Relaxed surfaces of MgSiAl2N4 (Pmn21)

Miller indices refer to the conventional cell with roughly a = 6.3 Å, b = 5.4 Å, c = 5.0 Å. A slab's termination, or an adsorbate's site, needn't be the most stable one. Unless it was free, the lattice is the bulk crystal's, which may come from another functional.

A (010) slab (8 Al, 4 Mg, 16 N and 4 Si atoms), relaxed in r2SCAN+rVV10:
32
Lattice="4.9755 0 0 0 6.3182 0 0 0 23.4508" pbc="T T F"
N 2.933 0 7.194
Mg 4.954 0 7.204
N 3.232 3.159 7.521
Si 4.855 3.159 7.75
Al 2.525 1.509 8.093
Al 2.525 4.809 8.093
N 0.628 1.726 8.182
N 0.628 4.592 8.182
N 3.094 1.406 9.955
Al 4.966 1.556 10.005
Al 4.966 4.762 10.005
N 3.094 4.912 9.955
N 0.738 0 10.674
Si 2.487 0 10.771
Mg 2.536 3.159 10.826
N 0.424 3.159 10.952
N 2.911 0 12.499
Mg 0.048 0 12.625
Si 4.975 3.159 12.68
N 3.225 3.159 12.777
Al 2.478 1.603 13.446
Al 2.478 4.715 13.446
N 0.606 1.753 13.496
N 0.606 4.565 13.496
N 3.116 1.433 15.269
N 3.116 4.885 15.269
Al 0.037 1.65 15.358
Al 0.037 4.668 15.358
Si 2.367 0 15.701
N 0.744 0 15.93
Mg 2.466 3.159 16.246
N 0.445 3.159 16.257

A (110) slab (12 Al, 6 Mg, 24 N and 6 Si atoms), relaxed in r2SCAN+rVV10:
48
Lattice="4.9755 0 0 0 8.2622 0 0 0 25.8145" pbc="T T F"
Mg 2.482 1.767 7.162
N 0.475 1.879 7.259
N 3.121 8.204 7.593
Al 4.876 0.228 7.693
N 0.623 4.615 8.275
Al 2.399 4.675 8.436
Si 0.026 3.003 8.475
N 3.232 3.072 8.591
N 0.737 7.543 9.023
Si 2.485 7.647 9.065
N 3.099 6.032 9.407
Al 0.002 5.889 9.476
N 0.606 2.481 10.073
Al 2.489 2.296 10.188
N 2.904 0.458 10.438
Mg 0.06 0.542 10.542
Mg 2.537 5.309 11.281
N 0.415 5.365 11.308
Al 0.007 3.504 11.52
N 3.095 3.355 11.635
Al 2.494 8.195 12.221
N 0.616 8.057 12.365
Si 4.966 6.456 12.63
N 3.222 6.546 12.741
N 0.734 2.731 13.074
Si 2.478 2.821 13.184
N 3.103 1.22 13.449
Al 0.006 1.082 13.594
N 0.607 5.922 14.179
Al 2.494 5.773 14.294
N 2.903 3.912 14.507
Mg 0.049 3.968 14.533
Mg 2.548 0.473 15.272
N 0.417 0.557 15.377
Al 0.001 6.981 15.627
N 3.093 6.796 15.741
Al 2.49 3.388 16.339
N 0.611 3.245 16.407
Si 4.973 1.63 16.75
N 3.225 1.733 16.792
N 0.745 6.205 17.223
Si 2.514 6.274 17.34
Al 4.887 4.602 17.379
N 3.11 4.662 17.539
Al 2.389 0.787 18.122
N 0.633 1.073 18.221
N 2.963 7.398 18.556
Mg 4.969 7.51 18.652

A (230) slab (28 Al, 14 Mg, 56 N and 14 Si atoms), relaxed in r2SCAN+rVV10:
112
Lattice="4.9755 0 0 0 21.7407 0 0 0 25.1679" pbc="T T F"
Mg 2.476 7.773 7.181
N 3.234 0.623 7.316
N 0.615 2.235 7.265
N 3.11 5.888 7.26
N 0.47 7.856 7.297
Al 2.403 2.217 7.421
Al 4.863 6.165 7.417
Si 4.865 0.76 7.543
N 0.727 4.975 8.542
N 3.08 3.4 8.616
Si 2.477 5.067 8.601
Mg 0.005 19.384 8.649
N 2.943 19.434 8.621
N 0.622 21.446 8.606
Al 4.96 3.296 8.721
Si 0.024 8.743 8.703
Mg 2.513 15.977 8.734
Al 2.526 21.177 8.679
N 3.229 8.782 8.828
N 0.626 10.353 8.802
N 3.126 14.063 8.799
N 0.486 16.034 8.851
Al 2.404 10.403 8.959
Al 4.884 14.327 8.951
N 2.899 5.854 10.15
N 0.743 13.117 10.062
Si 2.493 13.227 10.134
Al 2.485 7.725 10.249
N 0.602 7.916 10.173
Al 0.008 11.415 10.205
N 3.105 11.557 10.153
Al 2.517 18.622 10.212
N 3.084 0.34 10.315
Al 4.964 0.466 10.299
Mg 2.533 2.309 10.346
Mg 0.055 5.939 10.284
Si 0.017 16.84 10.307
N 0.403 2.368 10.361
N 3.242 16.904 10.423
N 0.631 18.473 10.362
N 0.74 21.197 11.638
N 2.912 13.984 11.691
N 0.623 16.036 11.746
N 3.108 19.642 11.73
Al 2.489 4.997 11.803
Al 0.006 8.67 11.782
Mg 0.063 14.063 11.817
Al 2.505 15.863 11.796
Al 0.008 19.455 11.818
Si 2.487 21.245 11.751
Si 4.958 3.2 11.884
N 0.608 4.828 11.915
N 3.092 8.488 11.873
N 0.417 10.523 11.91
Mg 2.541 10.503 11.855
N 3.215 3.276 12.002
N 0.727 7.594 13.166
N 2.905 0.348 13.258
Mg 0.053 0.368 13.313
N 0.604 2.382 13.295
N 3.096 6.042 13.252
Si 2.471 7.671 13.284
Al 2.496 13.156 13.35
Al 2.494 2.2 13.386
Al 0.002 5.874 13.365
Si 0 11.366 13.417
N 0.621 12.969 13.438
N 3.111 16.575 13.422
Al 0.017 16.748 13.372
Mg 2.55 18.548 13.351
N 3.228 11.414 13.53
N 0.424 18.627 13.477
N 0.755 15.707 14.745
N 2.89 8.503 14.806
Mg 0.045 8.562 14.822
N 3.118 14.138 14.805
Al 4.973 3.145 14.919
Mg 2.543 4.932 14.884
Al 2.476 10.404 14.869
N 0.597 10.53 14.853
Si 2.505 15.771 14.861
N 3.089 2.954 14.995
N 0.411 5.016 15.018
Al 0.029 13.989 14.956
Si 0.005 19.384 15.033
N 0.617 21.054 15.015
Al 2.496 21.196 14.963
N 3.231 19.494 15.106
Al 4.892 0.467 16.209
Al 2.396 18.284 16.217
N 0.741 2.089 16.34
N 2.973 16.577 16.317
N 3.114 0.517 16.366
Al 2.473 7.574 16.447
Mg 0.025 16.634 16.434
N 0.639 18.548 16.368
Si 2.512 2.128 16.465
Al 0.038 11.434 16.489
N 0.455 13.177 16.547
Mg 2.493 13.227 16.519
Si 4.965 5.804 16.567
N 3.215 5.895 16.626
N 0.592 7.471 16.552
N 3.11 11.165 16.562
Si 2.377 10.11 17.625
Al 4.891 8.653 17.747
Al 2.376 4.706 17.751
N 2.957 3.014 17.871
N 0.623 4.983 17.907
N 3.103 8.635 17.903
N 0.746 10.247 17.852
Mg 4.963 3.097 17.986

A (120) slab (20 Al, 10 Mg, 40 N and 10 Si atoms), relaxed in r2SCAN+rVV10:
80
Lattice="4.9755 0 0 0 13.7122 0 0 0 26.0575" pbc="T T F"
N 3.236 1.232 7.252
N 0.62 2.838 7.36
Si 4.868 1.346 7.489
Al 2.409 2.817 7.51
N 3.113 6.538 7.794
Al 4.87 6.785 7.973
Mg 2.506 8.458 7.956
N 0.478 8.483 8.082
N 2.936 11.874 8.233
Mg 0.002 11.846 8.262
N 0.621 0.171 8.426
Al 2.525 13.613 8.467
N 3.085 3.873 8.815
Al 4.965 3.758 8.915
N 0.731 5.447 8.933
Si 2.484 5.541 9.012
Si 0.01 9.119 9.62
Al 2.513 10.903 9.728
N 3.236 9.159 9.756
N 0.625 10.725 9.862
N 3.083 0.609 10.188
Al 4.965 0.753 10.198
N 0.404 2.633 10.437
Mg 2.538 2.583 10.414
N 2.902 6.107 10.654
Mg 0.057 6.176 10.79
Al 2.497 7.965 10.987
N 0.616 8.138 10.956
N 3.103 11.736 11.348
Al 0.004 11.559 11.411
N 0.735 13.299 11.418
Si 2.484 13.341 11.525
Si 4.962 3.285 12.052
N 3.219 3.339 12.168
Al 2.492 5.07 12.193
N 0.61 4.894 12.283
Al 0.006 8.67 12.634
N 3.1 8.487 12.711
Mg 2.538 10.468 12.84
N 0.425 10.497 12.962
N 2.913 0.303 13.095
Mg 0.05 0.333 13.217
N 0.612 2.314 13.347
Al 2.494 2.131 13.423
N 3.098 5.907 13.774
Al 0.004 5.731 13.865
N 0.731 7.462 13.889
Si 2.474 7.516 14.005
Si 4.972 11.172 14.533
N 3.223 11.214 14.64
Al 2.491 12.954 14.646
N 0.615 12.777 14.71
N 3.104 2.662 15.102
Al 0.01 2.836 15.071
Mg 2.545 4.625 15.268
N 0.414 4.694 15.404
Mg 0.05 8.218 15.643
N 2.891 8.168 15.62
Al 2.477 10.048 15.859
N 0.595 10.192 15.869
N 3.113 0.076 16.195
N 0.748 1.642 16.302
Al 0.025 13.61 16.329
Si 2.498 1.682 16.438
Si 4.972 5.26 17.046
N 3.219 5.354 17.124
Al 2.477 7.043 17.143
N 0.597 6.928 17.243
N 3.109 10.63 17.632
Al 0.037 10.9 17.591
N 0.449 12.639 17.824
Mg 2.49 12.667 17.795
N 2.966 2.318 17.975
Mg 0.018 2.343 18.101
Al 2.382 4.016 18.084
N 0.626 4.262 18.263
Al 4.897 7.984 18.548
Si 2.38 9.455 18.569
N 3.108 7.963 18.698
N 0.748 9.569 18.806

A (210) slab (16 Al, 8 Mg, 32 N and 8 Si atoms), relaxed in r2SCAN+rVV10:
64
Lattice="4.9755 0 0 0 12.3813 0 0 0 23.6765" pbc="T T F"
N 0.644 10.241 7.148
N 0.726 6.858 7.274
Mg 2.49 0.826 7.375
N 0.477 0.943 7.471
N 0.614 3.835 7.485
Al 2.339 10.099 7.549
Al 2.381 3.923 7.597
Si 2.294 6.972 7.638
N 3.121 5.544 8.026
Mg 0.021 8.58 8.029
Al 0.053 11.658 8.12
Si 0.032 2.376 8.227
Al 0.018 5.438 8.159
N 2.948 8.435 8.178
N 3.235 2.508 8.318
N 3.138 11.544 8.364
N 0.616 2.444 9.906
N 0.753 11.448 9.937
Si 2.482 11.566 10.007
Al 2.485 2.293 10.067
Mg 2.534 5.433 10.119
N 0.411 5.528 10.08
N 0.609 8.433 10.144
Al 2.484 8.537 10.085
N 3.113 10.136 10.787
N 2.93 0.648 10.877
Mg 0.067 0.723 10.886
Al 0.007 3.862 10.923
Si 4.971 7.015 10.933
Al 0.024 10.054 10.917
N 3.222 7.109 11.023
N 3.102 3.748 11.103
N 0.614 7.021 12.573
N 0.734 3.66 12.653
Si 2.483 3.754 12.744
Al 2.511 0.715 12.759
Al 2.495 6.908 12.753
Mg 2.555 10.046 12.79
N 0.442 10.121 12.799
N 0.625 0.633 12.89
N 3.096 2.336 13.533
Al 4.971 2.232 13.592
N 2.899 5.241 13.596
Mg 0.046 5.336 13.557
Al 4.973 8.476 13.609
Si 4.97 11.584 13.67
N 3.241 11.702 13.739
N 3.104 8.325 13.771
N 0.65 11.607 15.313
N 0.747 8.261 15.358
Si 2.52 8.393 15.449
N 0.46 2.334 15.499
Al 2.506 5.331 15.518
Mg 2.509 2.189 15.647
Al 2.541 11.492 15.556
N 0.633 5.225 15.65
Si 4.782 3.798 16.038
Al 4.826 0.67 16.127
Al 4.868 6.846 16.08
N 3.102 6.934 16.191
N 2.965 9.826 16.206
Mg 0.002 9.944 16.301
N 3.213 3.912 16.403
N 3.132 0.528 16.528
